Relaxed surfaces of ZrTaN3 (Pnma)

Miller indices refer to the conventional cell with roughly a = 5.6 Å, b = 7.8 Å, c = 5.3 Å. A slab's termination, or an adsorbate's site, needn't be the most stable one. Unless it was free, the lattice is the bulk crystal's, which may come from another functional.

A (100) slab (24 N, 8 Ta and 8 Zr atoms), relaxed in r2SCAN:
40
Lattice="5.283 0 0 0 7.754 0 0 0 25.5607" pbc="T T F"
N 0.824 4.032 7.705
N 0.824 7.599 7.705
N 3.319 5.816 8.146
Zr 0.227 1.939 8.276
Ta 2.5 4.02 8.686
Zr 5.255 5.816 8.684
Ta 2.5 7.611 8.686
N 2.17 1.939 8.811
N 4.324 0.573 9.604
N 4.324 3.304 9.604
N 1.737 4.43 10.367
N 1.737 7.201 10.367
Zr 2.755 1.939 11.027
N 4.572 5.816 11.006
Ta 5.189 3.887 11.27
Ta 5.189 7.744 11.27
N 0.757 1.939 11.638
Zr 2.576 5.816 11.883
N 3.667 0.534 12.441
N 3.667 3.343 12.441
N 1.026 4.411 13.12
N 1.026 7.22 13.12
Zr 5.218 1.939 13.677
N 3.399 5.816 13.923
Ta 2.548 0.01 14.291
Ta 2.548 3.867 14.291
Zr 0.114 5.816 14.534
N 1.93 1.939 14.555
N 4.379 0.553 15.193
N 4.379 3.324 15.193
N 1.682 4.45 15.957
N 1.682 7.181 15.957
N 4.812 5.816 16.749
Ta 5.142 0.143 16.875
Zr 2.613 1.939 16.876
Ta 5.142 3.734 16.875
Zr 2.869 5.816 17.285
N 0.677 1.939 17.415
N 3.465 0.155 17.856
N 3.465 3.722 17.856

A (121) slab (48 N, 16 Ta and 16 Zr atoms), relaxed in r2SCAN with the first 32 atoms held:
80
Lattice="7.7217 0 0 -0.4925 10.9319 0 0 0 25.4908" pbc="T T F"
N 6.024 2.75 10.642
Zr 1.975 0.193 11.236
Zr 5.939 0.271 11.158
N 5.805 7.513 11.35
Ta 0.246 2.784 11.379
Ta 4.107 2.784 11.379
Ta 0 8.25 11.379
Ta 3.861 8.25 11.379
N 1.917 8.987 11.408
Zr 6.24 5.375 11.522
Zr 2.276 5.297 11.6
N 2.19 2.818 12.116
N 4.371 4.682 12.219
N 0.622 6.52 12.349
N 7.592 1.027 12.376
N 4.584 9.844 12.525
N 7.244 3.94 12.966
N 4.729 1.824 13.115
N 3.485 7.264 13.142
N -0.264 9.102 13.272
N 2.41 0.034 13.375
Zr 1.832 8.487 13.891
Zr 5.589 8.409 13.969
Ta 0.493 0.068 14.112
Ta 4.353 0.068 14.112
N 2.19 4.797 14.083
Ta 0.246 5.534 14.112
Ta 4.107 5.534 14.112
N 6.024 6.271 14.141
Zr 6.383 2.581 14.333
Zr 2.625 2.659 14.255
N 6.297 0.102 14.849
N 6.706 9.306 7.62
N 3.747 1.974 7.735
N 3.839 7.406 7.818
N 7.496 3.532 7.894
N 1.978 5.128 7.92
Zr 2.006 2.981 8.454
N 1.735 10.32 8.546
Zr 5.692 2.917 8.576
Ta -0.365 10.717 8.632
Ta 4.027 0.328 8.667
Ta 0.154 5.318 8.69
Ta 3.728 5.698 8.709
N 6.043 0.77 8.777
Zr 5.759 8.016 8.797
Zr 2.21 8.301 8.897
N 5.78 5.537 9.01
N 0.285 7.368 9.428
N 3.486 3.809 9.745
N 4.205 9.286 9.668
N 1.018 1.677 9.82
N 3.099 6.664 10.282
N 7.145 10.007 10.413
N 3.843 0.91 10.522
N 0.532 4.611 10.458
N 0.757 1.942 14.969
N 3.575 9.173 15.033
N 4.684 3.777 15.078
N 1.008 7.12 15.209
N 3.581 1.175 15.671
N 0.621 9.975 15.746
N -0.098 4.498 15.823
N 3.822 6.415 16.063
N 6.048 8.247 16.481
Zr 1.898 5.483 16.594
N 6.278 2.081 16.714
Zr 6.07 5.768 16.693
Ta 0.573 2.524 16.824
Ta 0.379 8.086 16.782
Ta 3.954 8.465 16.801
Ta 4.472 3.067 16.859
N 2.372 3.464 16.945
Zr 6.136 10.867 16.915
Zr 2.101 10.803 17.037
N 2.129 8.656 17.571
N 4.332 10.252 17.597
N 0.268 6.377 17.673
N 0.853 0.878 17.756
N 5.123 4.478 17.87

A (120) slab (48 N, 16 Ta and 16 Zr atoms), relaxed in r2SCAN:
80
Lattice="5.283 0 0 0 13.674 0 0 0 27.2766" pbc="T T F"
N 4.774 1.104 7.133
N 3.53 5.68 7.816
N 1.17 8.079 7.751
N 4.049 11.002 7.839
Zr 5.227 12.982 7.866
Ta 5.161 2.591 8.246
Ta 5.246 9.429 8.337
N 1.916 13.024 8.291
N 0.937 4.304 8.357
Zr 0.084 6.287 8.379
N 3.532 2.925 9.2
Ta 2.701 4.804 9.205
Ta 2.866 11.62 9.289
N 4.408 8.083 9.436
N 1.208 10.323 9.477
Zr 2.627 0.943 9.599
N 0.647 1.716 9.817
Zr 2.386 8.394 9.779
N 4.267 12.988 9.756
N 1.613 6.479 10.156
N 4.239 5.413 10.612
N 3.491 10.308 10.984
Zr 5.088 3.487 11.107
N 1.635 12.825 11.051
Ta 0.028 7.073 11.343
Ta 5.254 0.274 11.395
N 1.794 3.899 11.449
N 3.513 1.372 11.515
Zr 0.307 10.905 11.467
N 1.052 8.854 11.724
N 3.621 7.673 12.286
Zr 2.728 5.652 12.427
N 4.567 12.533 12.629
Ta 2.825 9.472 12.67
N 0.874 1.384 12.782
Ta 2.483 2.605 12.78
N 4.129 3.854 12.946
N 0.697 6.246 12.97
Zr 2.606 13.13 12.986
N 1.682 11.152 13.312
N 4.324 9.963 13.965
N 3.339 1.195 14.307
N 1.487 3.587 14.331
Zr 5.247 7.985 14.291
Ta 5.124 4.835 14.496
N 3.516 6.057 14.494
N 1.926 8.581 14.647
Ta 0.183 11.643 14.607
Zr 0.086 1.789 14.849
N 0.979 13.442 14.991
N 3.694 12.261 15.553
N 4.436 3.542 15.828
N 0.871 6.069 15.761
Zr 2.949 10.21 15.809
Ta 2.669 0.368 15.933
Ta 2.613 7.167 15.881
Zr 2.446 3.954 16.169
N 4.276 8.29 16.226
N 0.849 10.807 16.293
N 1.598 2.028 16.665
N 4.255 0.962 17.121
N 3.289 5.725 17.46
N 1.626 8.127 17.521
Zr 5.028 12.721 17.497
Zr 5.268 6.498 17.678
N 3.849 10.792 17.8
N 1.767 13.032 17.841
Ta 0.224 9.495 17.988
Ta 0.06 2.637 18.071
N 0.89 4.516 18.077
Zr 2.726 1.154 18.897
N 3.578 3.136 18.92
Ta 2.604 11.686 18.939
Ta 2.52 4.85 19.031
N 4.557 8.091 18.985
Zr 2.585 8.133 19.41
N 1.407 10.113 19.438
N 0.889 1.761 19.461
N 3.811 13.036 19.526
N 2.133 6.337 20.143

A (001) slab (24 N, 8 Ta and 8 Zr atoms), relaxed in r2SCAN:
40
Lattice="5.6315 0 0 0 7.754 0 0 0 24.8564" pbc="T T F"
N 3.645 4.051 7.669
N 3.645 7.58 7.669
N 5.318 1.939 8.073
Zr 3.07 1.939 8.2
N 0.51 5.816 8.396
Zr 2.641 5.816 8.372
Ta 5.392 3.886 8.519
Ta 5.392 7.745 8.519
N 1.77 0.597 9.462
N 1.77 3.28 9.462
N 4.777 0.255 10.316
N 4.777 3.622 10.316
N 3.208 5.816 10.319
Zr 0.413 1.939 10.909
Ta 2.753 0.035 11.07
Ta 2.753 3.842 11.07
Zr 5.175 5.816 11.318
N 2.608 1.939 11.833
N 1.176 4.499 12.07
N 1.176 7.132 12.07
N 3.992 4.499 12.786
N 3.992 7.132 12.786
N 5.424 1.939 13.024
Zr 2.359 5.816 13.538
Ta 5.569 0.035 13.786
Ta 5.569 3.842 13.786
Zr 3.229 1.939 13.947
N 1.961 0.255 14.54
N 1.961 3.622 14.54
N 0.392 5.816 14.537
N 4.586 0.597 15.395
N 4.586 3.28 15.395
Ta 2.576 3.886 16.337
Ta 2.576 7.745 16.337
N 3.326 5.816 16.46
Zr 5.457 5.816 16.484
Zr 0.254 1.939 16.657
N 2.503 1.939 16.783
N 0.829 4.051 17.187
N 0.829 7.58 17.187
